Relaxed surfaces of WO3 (P213)

Miller indices refer to the conventional cell with roughly a = 10.3 Å. A slab's termination, or an adsorbate's site, needn't be the most stable one. Unless it was free, the lattice is the bulk crystal's, which may come from another functional.

A (100) slab with H2O added as an adsorbate (2 H, 49 O and 16 W atoms), relaxed in r2SCAN+U with the first 20 atoms held:
67
Lattice="10.2777 0 0 0 10.2777 0 0 0 25.1791" pbc="T T F"
O 7.619 4.639 5.867
O 9.171 1.46 6.123
O 5.747 2.706 6.109
O 2.333 5.374 6.264
O 0.856 9.767 6.424
O 5.03 5.358 6.698
W 6.47 4.006 6.944
W 3.472 6.025 7.334
O 2.809 7.824 7.333
W 8.937 1.618 7.789
W 1.504 9.046 7.814
O 7.703 2.9 8.069
O 8.44 0.024 8.565
O 0.196 2.025 8.632
O 6.939 5.367 8.595
O 5.023 7.203 8.637
O 0.146 8.373 8.745
O 5.141 3.389 8.787
O 2.145 0.092 8.861
O 3.101 5.202 8.87
O 7.728 7.874 9.379
O 2.6 2.704 9.58
W 6.313 6.614 9.661
W 4.123 3.889 10.105
W 8.937 9.155 10.092
W 1.456 1.436 10.213
O 0.014 0.132 10.472
O 5.152 5.352 10.612
O 7.736 5.989 11.208
O 5.771 7.92 11.201
O 7.728 9.777 11.218
O 9.619 7.863 11.281
O 0.641 2.692 11.382
O 2.527 0.837 11.472
O 4.482 2.768 11.453
O 2.512 4.599 11.457
O 5.1 0.235 12.056
O 10.261 5.285 12.17
W 8.816 6.593 12.459
W 6.17 9.072 12.509
W 1.297 4.005 12.58
W 3.947 1.483 13.041
O 7.675 7.878 13.066
O 2.502 2.709 13.313
O 7.205 0.106 13.733
O 8.177 5.333 13.821
O 5.184 8.544 13.846
O 9.978 3.335 13.932
O 5.242 2.087 14.044
O 10.134 7.244 13.979
O 3.374 0.204 14.111
O 1.787 5.136 14.139
O 2.678 7.967 14.565
W 1.353 6.774 14.85
W 8.7 4.012 14.976
W 6.894 0.826 15.326
O 7.565 2.59 15.399
W 3.94 9.048 15.676
H 6.361 5.767 15.821
O 5.319 0.175 15.953
O 6.963 5.113 16.203
O 8.019 0.054 16.331
O 9.584 4.599 16.302
O 4.756 7.726 16.415
O 1.083 6.697 16.52
O 2.817 9.583 16.833
H 7.309 5.518 17.006

A (100) slab with H2O added as an adsorbate (2 H, 49 O and 16 W atoms), relaxed in r2SCAN+U with the first 20 atoms held:
67
Lattice="10.2777 0 0 0 10.2777 0 0 0 25.1791" pbc="T T F"
O 7.619 4.639 5.867
O 9.171 1.46 6.123
O 5.747 2.706 6.109
O 2.333 5.374 6.264
O 0.856 9.767 6.424
O 5.03 5.358 6.698
W 6.47 4.006 6.944
W 3.472 6.025 7.334
O 2.809 7.824 7.333
W 8.937 1.618 7.789
W 1.504 9.046 7.814
O 7.703 2.9 8.069
O 8.44 0.024 8.565
O 0.196 2.025 8.632
O 6.939 5.367 8.595
O 5.023 7.203 8.637
O 0.146 8.373 8.745
O 5.141 3.389 8.787
O 2.145 0.092 8.861
O 3.101 5.202 8.87
O 7.729 7.887 9.396
O 2.625 2.692 9.56
W 6.313 6.618 9.662
W 4.137 3.889 10.113
W 8.915 9.179 10.119
W 1.468 1.44 10.184
O 0.009 0.137 10.477
O 5.164 5.351 10.613
O 7.735 5.977 11.184
O 5.78 7.912 11.223
O 0.665 2.724 11.329
O 9.601 7.862 11.325
O 7.736 9.774 11.275
O 4.504 2.752 11.45
O 2.553 4.627 11.404
O 2.528 0.837 11.453
O 5.102 0.209 12.089
O 10.27 5.289 12.16
W 8.795 6.583 12.448
W 1.334 4.026 12.524
W 6.114 9.018 12.599
W 3.918 1.454 13.022
O 7.63 7.818 13.101
O 2.532 2.734 13.26
O 8.092 5.185 13.727
O 5.042 8.452 13.841
O 10.171 3.219 13.864
O 7.054 10.276 13.926
O 3.259 0.19 14.047
O 5.168 2.017 14.121
O 1.818 5.135 14.099
O 9.975 7.085 14.095
O 2.428 8.022 14.473
W 8.777 3.872 14.756
W 1.271 6.703 14.873
O 7.529 2.608 15.122
W 6.661 0.89 15.436
W 3.69 9.012 15.654
O 5.171 10.236 15.945
O 9.346 4.568 16.203
O 7.818 0.317 16.536
O 4.296 7.633 16.465
O 1.119 6.565 16.555
O 2.573 9.703 16.741
O 5.709 2.256 16.986
H 5.06 1.809 17.543
H 6.262 2.809 17.548

A (100) slab with NH3 added as an adsorbate (3 H, 1 N, 48 O and 16 W atoms), relaxed in r2SCAN+U with the first 20 atoms held:
68
Lattice="10.2777 0 0 0 10.2777 0 0 0 25.1791" pbc="T T F"
O 7.619 4.639 5.867
O 9.171 1.46 6.123
O 5.747 2.706 6.109
O 2.333 5.374 6.264
O 0.856 9.767 6.424
O 5.03 5.358 6.698
W 6.47 4.006 6.944
W 3.472 6.025 7.334
O 2.809 7.824 7.333
W 8.937 1.618 7.789
W 1.504 9.046 7.814
O 7.703 2.9 8.069
O 8.44 0.024 8.565
O 0.196 2.025 8.632
O 6.939 5.367 8.595
O 5.023 7.203 8.637
O 0.146 8.373 8.745
O 5.141 3.389 8.787
O 2.145 0.092 8.861
O 3.101 5.202 8.87
O 7.732 7.886 9.393
O 2.624 2.687 9.562
W 6.316 6.623 9.661
W 4.142 3.892 10.116
W 8.911 9.182 10.124
W 1.469 1.438 10.184
O 0.006 0.138 10.48
O 5.168 5.349 10.615
O 7.733 5.966 11.179
O 5.783 7.908 11.22
O 0.667 2.725 11.341
O 9.592 7.863 11.333
O 7.727 9.775 11.273
O 4.506 2.749 11.449
O 2.559 4.63 11.371
O 2.521 0.837 11.462
O 5.078 0.205 12.092
O 10.273 5.287 12.145
W 8.776 6.584 12.45
W 1.34 4.051 12.503
W 6.084 9.017 12.611
W 3.904 1.462 13.025
O 7.609 7.801 13.104
O 2.546 2.752 13.256
O 8.097 5.18 13.729
O 4.998 8.434 13.833
O 7.026 10.228 13.926
O 0.002 3.314 13.954
O 1.91 5.217 14.017
O 3.248 0.212 14.07
O 5.154 2.027 14.134
O 9.964 7.053 14.097
O 2.356 8.121 14.502
W 8.787 3.867 14.756
W 1.282 6.719 14.845
O 7.589 2.526 14.9
W 6.653 0.892 15.434
W 3.664 9.039 15.68
O 5.185 10.205 15.95
O 9.152 4.486 16.301
H 5.261 3.126 16.383
O 1.121 6.469 16.514
O 4.228 7.618 16.452
O 7.805 0.388 16.572
O 2.59 9.751 16.796
N 5.761 2.403 16.893
H 5.096 1.951 17.515
H 6.467 2.855 17.467

A (100) slab with NH3 added as an adsorbate (3 H, 1 N, 48 O and 16 W atoms), relaxed in r2SCAN+U with the first 20 atoms held:
68
Lattice="10.2777 0 0 0 10.2777 0 0 0 25.1791" pbc="T T F"
O 7.619 4.639 5.867
O 9.171 1.46 6.123
O 5.747 2.706 6.109
O 2.333 5.374 6.264
O 0.856 9.767 6.424
O 5.03 5.358 6.698
W 6.47 4.006 6.944
W 3.472 6.025 7.334
O 2.809 7.824 7.333
W 8.937 1.618 7.789
W 1.504 9.046 7.814
O 7.703 2.9 8.069
O 8.44 0.024 8.565
O 0.196 2.025 8.632
O 6.939 5.367 8.595
O 5.023 7.203 8.637
O 0.146 8.373 8.745
O 5.141 3.389 8.787
O 2.145 0.092 8.861
O 3.101 5.202 8.87
O 7.723 7.873 9.378
O 2.6 2.7 9.583
W 6.313 6.613 9.66
W 4.117 3.895 10.097
W 8.943 9.146 10.091
W 1.465 1.43 10.23
O 0.022 0.124 10.479
O 5.146 5.358 10.612
O 7.721 5.979 11.211
O 5.754 7.943 11.199
O 7.73 9.775 11.212
O 9.602 7.849 11.276
O 0.64 2.691 11.39
O 4.488 2.779 11.445
O 2.507 4.595 11.439
O 2.539 0.851 11.492
O 5.15 0.294 12.104
O 10.255 5.278 12.157
W 8.798 6.574 12.471
W 6.178 9.092 12.499
W 1.293 4.017 12.574
W 4.001 1.569 13.077
O 7.662 7.861 13.069
O 2.504 2.733 13.325
O 7.302 0.075 13.71
O 8.217 5.304 13.825
O 10.154 7.275 13.937
O 5.21 8.575 13.859
O 5.234 2.322 14.032
O 10.034 3.379 13.989
O 1.84 5.218 14.08
O 3.497 0.287 14.191
O 2.673 8.069 14.653
W 1.369 6.825 14.823
W 8.65 3.936 14.997
H 5.843 4.043 15.097
W 7.208 0.537 15.415
O 7.882 2.269 15.556
H 6.34 5.542 15.587
N 6.53 4.544 15.665
W 4.016 9.102 15.706
O 5.542 0.13 15.983
O 8.276 9.803 16.255
O 9.36 4.638 16.358
O 4.769 7.744 16.44
O 1.043 6.633 16.475
H 6.356 4.285 16.632
O 2.979 9.731 16.898

A (100) slab with NH3 added as an adsorbate (3 H, 1 N, 48 O and 16 W atoms), relaxed in r2SCAN+U with the first 20 atoms held:
68
Lattice="10.2777 0 0 0 10.2777 0 0 0 25.1791" pbc="T T F"
O 7.619 4.639 5.867
O 9.171 1.46 6.123
O 5.747 2.706 6.109
O 2.333 5.374 6.264
O 0.856 9.767 6.424
O 5.03 5.358 6.698
W 6.47 4.006 6.944
W 3.472 6.025 7.334
O 2.809 7.824 7.333
W 8.937 1.618 7.789
W 1.504 9.046 7.814
O 7.703 2.9 8.069
O 8.44 0.024 8.565
O 0.196 2.025 8.632
O 6.939 5.367 8.595
O 5.023 7.203 8.637
O 0.146 8.373 8.745
O 5.141 3.389 8.787
O 2.145 0.092 8.861
O 3.101 5.202 8.87
O 7.711 7.869 9.385
O 2.603 2.669 9.578
W 6.3 6.607 9.673
W 4.133 3.873 10.115
W 8.896 9.168 10.091
W 1.453 1.418 10.207
O 0 0.135 10.476
O 5.163 5.336 10.621
O 9.601 7.841 11.248
O 7.713 9.76 11.235
O 2.536 4.597 11.329
O 7.734 5.956 11.264
O 5.792 7.876 11.267
O 0.659 2.698 11.397
O 4.503 2.725 11.429
O 2.508 0.821 11.494
O 5.037 0.162 12.095
O 10.236 5.225 12.179
W 1.359 4.044 12.514
W 8.832 6.629 12.459
W 6.113 9.022 12.626
W 3.903 1.435 13.035
O 7.681 7.862 13.109
O 2.563 2.755 13.267
O 0.034 7.389 13.737
O 7.113 0.043 13.772
O 2.099 5.408 13.803
O 5.104 8.478 13.934
O 5.202 2.086 14.036
O 8.372 5.504 14.059
O 3.329 0.227 14.176
O 0.23 3.51 14.22
O 7.702 2.703 14.37
W 1.368 6.773 14.743
W 8.894 3.963 14.859
O 2.553 8.086 15.072
W 6.833 1.114 15.212
O 5.459 0.14 15.916
W 3.955 9.183 15.912
O 0.671 6.098 16.149
H 5.436 3.331 16.244
O 8.12 0.767 16.265
O 8.802 4.067 16.561
N 6.102 2.694 16.671
O 4.69 7.901 16.766
H 6.878 3.242 17.045
O 2.999 9.989 17.067
H 5.631 2.242 17.45

A (100) slab (48 O and 16 W atoms), relaxed in r2SCAN+U with the first 20 atoms held:
64
Lattice="10.2777 0 0 0 10.2777 0 0 0 25.1791" pbc="T T F"
O 7.619 4.639 5.867
O 9.171 1.46 6.123
O 5.747 2.706 6.109
O 2.333 5.374 6.264
O 0.856 9.767 6.424
O 5.03 5.358 6.698
W 6.47 4.006 6.944
W 3.472 6.025 7.334
O 2.809 7.824 7.333
W 8.937 1.618 7.789
W 1.504 9.046 7.814
O 7.703 2.9 8.069
O 8.44 0.024 8.565
O 0.196 2.025 8.632
O 6.939 5.367 8.595
O 5.023 7.203 8.637
O 0.146 8.373 8.745
O 5.141 3.389 8.787
O 2.145 0.092 8.861
O 3.101 5.202 8.87
O 7.726 7.877 9.39
O 2.61 2.698 9.565
W 6.313 6.615 9.664
W 4.127 3.893 10.102
W 8.926 9.165 10.106
W 1.46 1.443 10.202
O 0.01 0.132 10.477
O 5.157 5.349 10.612
O 7.734 5.979 11.212
O 5.768 7.897 11.232
O 7.731 9.763 11.248
O 9.604 7.852 11.305
O 0.661 2.708 11.36
O 4.497 2.758 11.436
O 2.532 4.622 11.417
O 2.533 0.837 11.458
O 5.104 0.208 12.062
O 10.252 5.266 12.181
W 8.81 6.587 12.466
W 1.335 4.023 12.557
W 6.14 9.032 12.567
W 3.95 1.476 13.007
O 7.653 7.838 13.098
O 2.536 2.735 13.277
O 7.167 0.067 13.794
O 8.133 5.244 13.816
O 10.118 3.236 13.924
O 5.129 8.528 13.884
O 5.241 2.067 14.031
O 10.08 7.176 14.02
O 3.327 0.228 14.078
O 1.821 5.163 14.097
O 2.577 8.033 14.603
W 8.763 3.911 14.858
W 1.333 6.759 14.871
W 6.795 0.892 15.329
O 7.45 2.694 15.328
W 3.807 9.142 15.726
O 5.243 0.22 15.971
O 9.41 4.617 16.255
O 7.94 0.248 16.398
O 1.087 6.596 16.535
O 4.532 7.846 16.565
O 2.655 9.774 16.802
